Relaxed crystal structures

SrPbO2 (R-3m), relaxed in r2SCAN:
{"group": "R-3m", "cell": {"a": 3.668, "c": 17.989}, "sites": [["Pb", "3a", 0, 0, 0], ["Sr", "3b", 0, 0, 0.5], ["O", "6c", 0, 0, 0.2455]]}

CaPb2O3 (I4/mmm), relaxed in r2SCAN:
{"group": "I4/mmm", "cell": {"a": 3.503, "c": 16.854}, "sites": [["Ca", "2a", 0, 0, 0], ["O", "2b", 0, 0, 0.5], ["O", "4e", 0, 0, 0.1329], ["Pb", "4e", 0, 0, 0.3484]]}

CaPbO2 (P4/nmm), relaxed in r2SCAN:
{"group": "P4/nmm", "origin": 2, "cell": {"a": 3.474, "c": 10.932}, "sites": [["Ca", "2c", 0.25, 0.25, 0.1082], ["O", "2c", 0.25, 0.25, 0.8871], ["O", "2c", 0.25, 0.25, 0.3095], ["Pb", "2c", 0.25, 0.25, 0.6573]]}

CaPb2O3 (Immm), relaxed in r2SCAN:
{"group": "Immm", "cell": {"a": 3.556, "b": 5.031, "c": 11.028}, "sites": [["Ca", "2a", 0, 0, 0], ["O", "2d", 0.5, 0, 0.5], ["O", "4j", 0.5, 0, 0.1432], ["Pb", "4i", 0, 0, 0.3358]]}

CaPb2O3 (Pmmm), relaxed in r2SCAN:
{"group": "Pmmm", "cell": {"a": 3.529, "b": 4.592, "c": 7.722}, "sites": [["Ca", "1a", 0, 0, 0], ["O", "1e", 0, 0.5, 0], ["O", "2s", 0.5, 0, 0.1948], ["Pb", "2t", 0.5, 0.5, 0.244]]}

PbO (Pbcm), relaxed in PBEsol:
{"group": "Pbcm", "cell": {"a": 5.942, "b": 5.541, "c": 4.712}, "sites": [["Pb", "4d", 0.2288, 0.9884, 0.25], ["O", "4d", 0.8649, 0.0925, 0.25]]}
